Relaxed structures: R-3m RbSmS2(0001) on F-43m GaAs(111)B

4 cells of RbSmS2(0001) on 4 of GaAs(111)B, with [2-1-10] along [10-1]; the film is strained by −3.5% and −3.5% in the plane and +2.1% along its normal. The learned potential PET-MAD placed the film on the substrate, for up to three pairs of terminations. DFT then relaxed up to 6 Å on each side of the interface, with the rest of the substrate held and the rest of the film rigid, and the same atoms of each slab alone.

The interface (28 As, 28 Ga, 12 Rb, 24 S and 12 Sm atoms), relaxed in r2SCAN+rVV10:
104
Lattice="7.9899 0 0 -3.9949 6.9194 0 0 0 60.48" pbc="T T F"
As -0.003 0.291 7.747
Ga 3.992 2.481 7.663
As -1.746 3.308 7.746
As 1.741 3.31 7.744
Ga -2.154 5.673 7.664
Ga 2.153 5.671 7.659
As 0 6.915 7.807
Ga 0.002 0.004 10.228
Ga -1.991 3.454 10.228
Ga 1.993 3.455 10.226
Ga 0.003 6.918 10.303
As 1.993 1.155 11.093
As 6.001 1.155 11.094
As 0.002 4.604 11.093
As 3.996 4.611 11.083
Ga 1.998 1.153 13.53
Ga 5.992 1.153 13.53
Ga 0 4.613 13.53
Ga 3.995 4.613 13.53
As 0 2.307 14.345
As 3.995 2.307 14.345
As -1.998 5.766 14.345
As 1.998 5.766 14.345
Ga 0 2.307 16.791
Ga 3.995 2.307 16.791
Ga -1.998 5.766 16.791
Ga 1.998 5.766 16.791
As 0 0 17.607
As 3.995 0 17.607
As -1.997 3.46 17.607
As 1.997 3.46 17.607
Ga 0 0 20.053
Ga 3.995 0 20.053
Ga -1.997 3.46 20.053
Ga 1.997 3.46 20.053
As 1.998 1.153 20.869
As 5.992 1.153 20.869
As 0 4.613 20.869
As 3.995 4.613 20.869
Ga 1.998 1.153 23.315
Ga 5.992 1.153 23.315
Ga 0 4.613 23.315
Ga 3.995 4.613 23.315
As 0.009 2.313 24.125
As 3.983 2.313 24.145
As -1.998 5.766 24.086
As 1.995 5.753 24.161
Ga -2.018 5.764 26.506
Ga -0.145 2.242 26.58
Ga 4.133 2.228 26.607
Ga 1.981 5.968 26.634
As 1.994 3.472 27.255
As 0.043 0.01 27.51
As -1.997 3.504 27.514
As -0.082 6.91 27.521
Ga 1.887 3.272 29.631
Rb 5.935 1.108 29.921
Rb -2.073 5.703 30.038
S 1.895 3.368 31.853
S 5.893 3.356 32.256
S 3.876 6.847 32.259
S -0.065 6.856 32.252
Sm 1.905 1.036 33.704
Sm -0.127 4.551 33.702
Sm 3.936 4.551 33.715
Sm 5.899 1.071 33.821
S -0.041 2.255 35.295
S 3.849 2.251 35.3
S 1.901 5.624 35.297
S -2.091 5.684 35.273
Rb 1.901 3.378 37.64
Rb 5.896 3.378 37.64
Rb -0.096 6.838 37.64
Rb 3.899 6.838 37.64
S 1.902 1.07 39.982
S 5.897 1.07 39.982
S -0.095 4.53 39.982
S 3.9 4.53 39.982
Sm -0.097 2.225 41.536
Sm 3.898 2.225 41.536
Sm -2.094 5.685 41.536
Sm 1.901 5.685 41.536
S 1.901 3.379 43.09
S 5.896 3.379 43.09
S -0.097 6.838 43.09
S 3.898 6.838 43.09
Rb 1.901 1.071 45.43
Rb 5.896 1.071 45.43
Rb -0.096 4.531 45.43
Rb 3.899 4.531 45.43
S -0.086 2.216 47.756
S 3.886 2.23 47.756
S -2.107 5.689 47.756
S 1.911 5.676 47.756
Sm 5.911 3.365 49.245
Sm -0.081 6.824 49.245
Sm 1.886 3.382 49.277
Sm 3.884 6.842 49.277
S 5.894 1.073 50.738
S -0.099 4.532 50.738
S 1.902 1.069 50.758
S 3.9 4.528 50.758
Rb 3.916 2.214 52.821
Rb -2.076 5.673 52.821

The strained slab of R-3m RbSmS2(0001) alone (12 Rb, 24 S and 12 Sm atoms), relaxed in r2SCAN+rVV10:
48
Lattice="7.9899 0 0 -3.9949 6.9194 0 0 0 35.84" pbc="T T F"
Rb 3.928 2.258 6.557
Rb -2.065 5.721 6.557
S 1.948 3.403 8.577
S 5.941 3.404 8.558
S -0.052 6.864 8.559
S 3.945 6.863 8.578
Sm 1.933 1.105 10.147
Sm 5.958 1.087 10.118
Sm -0.034 4.547 10.118
Sm 3.93 4.565 10.147
S 3.959 2.242 11.697
S -0.061 2.256 11.695
S -2.034 5.701 11.696
S 1.936 5.716 11.695
Rb 1.948 3.403 14.025
Rb 5.943 3.403 14.025
Rb -0.049 6.863 14.025
Rb 3.946 6.863 14.025
S 1.949 1.095 16.368
S 5.944 1.095 16.368
S -0.049 4.555 16.368
S 3.946 4.555 16.368
Sm -0.05 2.25 17.922
Sm 3.945 2.25 17.922
Sm -2.047 5.71 17.922
Sm 1.948 5.71 17.922
S 1.948 3.404 19.476
S 5.942 3.404 19.476
S -0.05 6.864 19.476
S 3.945 6.864 19.476
Rb 1.948 1.097 21.816
Rb 5.943 1.097 21.816
Rb -0.049 4.556 21.816
Rb 3.946 4.556 21.816
S -0.039 2.241 24.141
S 3.933 2.255 24.142
S -2.06 5.715 24.142
S 1.958 5.701 24.141
Sm 5.958 3.39 25.631
Sm -0.034 6.85 25.631
Sm 1.933 3.408 25.662
Sm 3.931 6.867 25.662
S 1.949 1.094 27.144
S 5.941 1.098 27.124
S -0.052 4.558 27.124
S 3.947 4.554 27.144
Rb 3.963 2.239 29.206
Rb -2.029 5.699 29.206

The interface (28 As, 28 Ga, 12 Rb, 24 S and 12 Sm atoms), relaxed in r2SCAN+rVV10:
104
Lattice="7.9899 0 0 -3.9949 6.9194 0 0 0 61.44" pbc="T T F"
As -2.003 5.761 6.742
Ga -2.003 3.704 8.3
Ga -3.782 6.794 8.309
Ga -0.223 6.79 8.311
As 5.984 1.148 8.829
Ga 1.994 3.463 9.184
As 1.994 1.129 9.448
As -0.03 4.619 9.449
As 4.017 4.624 9.452
Ga 5.992 1.155 11.546
Ga 1.997 1.166 11.87
Ga 0.011 4.606 11.87
Ga 3.985 4.607 11.873
As 0 2.307 12.604
As 3.995 2.307 12.604
As -1.998 5.766 12.604
As 1.998 5.766 12.604
Ga 0 2.307 15.051
Ga 3.995 2.307 15.051
Ga -1.998 5.766 15.051
Ga 1.998 5.766 15.051
As 0 0 15.866
As 3.995 0 15.866
As -1.997 3.46 15.866
As 1.997 3.46 15.866
Ga 0 0 18.313
Ga 3.995 0 18.313
Ga -1.997 3.46 18.313
Ga 1.997 3.46 18.313
As 1.998 1.153 19.128
As 5.992 1.153 19.128
As 0 4.613 19.128
As 3.995 4.613 19.128
Ga 1.998 1.153 21.574
Ga 5.992 1.153 21.574
Ga 0 4.613 21.574
Ga 3.995 4.613 21.574
As 0 2.307 22.39
As 3.995 2.307 22.39
As -1.998 5.766 22.39
As 1.998 5.766 22.39
Ga -0.005 2.291 24.839
Ga 3.991 2.316 24.846
Ga -2.014 5.782 24.84
Ga 2.012 5.785 24.838
As 0 0.004 25.644
As -1.982 3.477 25.658
As 1.972 3.48 25.652
As 0 6.909 25.666
Ga 2.427 3.231 28.033
Ga 5.573 3.239 28.047
Ga 3.999 0.468 28.061
Ga 4 6.909 28.076
As 1.937 1.135 29.123
As 6.064 1.124 29.131
As 3.983 4.683 29.16
Rb 0.045 2.301 32.004
Rb 4.04 2.284 31.986
S 2.048 1.145 34.205
S 6.046 1.146 34.206
S 0.05 4.581 34.222
S 4.045 4.578 34.226
Sm -3.942 6.885 35.721
Sm 0.053 6.887 35.719
Sm -1.945 3.451 35.761
Sm 2.051 3.451 35.761
S 0.054 2.271 37.343
S 4.048 2.271 37.342
S -1.942 5.76 37.336
S 2.05 5.76 37.336
Rb 2.051 1.134 39.664
Rb 6.046 1.134 39.664
Rb 0.054 4.594 39.664
Rb 4.048 4.594 39.664
S -1.944 3.439 42.006
S 2.05 3.439 42.006
S -3.942 6.899 42.006
S 0.053 6.899 42.006
Sm 0.054 2.288 43.56
Sm 4.049 2.288 43.56
Sm -1.944 5.747 43.56
Sm 2.051 5.747 43.56
S 2.051 1.135 45.115
S 6.046 1.135 45.115
S 0.054 4.595 45.115
S 4.049 4.595 45.115
Rb -1.944 3.441 47.454
Rb 2.051 3.441 47.454
Rb -3.942 6.9 47.454
Rb 0.054 6.9 47.454
S 0.051 2.301 49.78
S 4.046 2.301 49.78
S -1.946 5.734 49.78
S 2.049 5.734 49.78
Sm 2.047 1.115 51.269
Sm 6.042 1.115 51.269
Sm 0.05 4.609 51.301
Sm 4.045 4.609 51.301
S -1.946 3.438 52.782
S 2.049 3.438 52.782
S -3.941 6.903 52.762
S 0.054 6.903 52.762
Rb 0.053 2.266 54.845
Rb 4.048 2.266 54.845
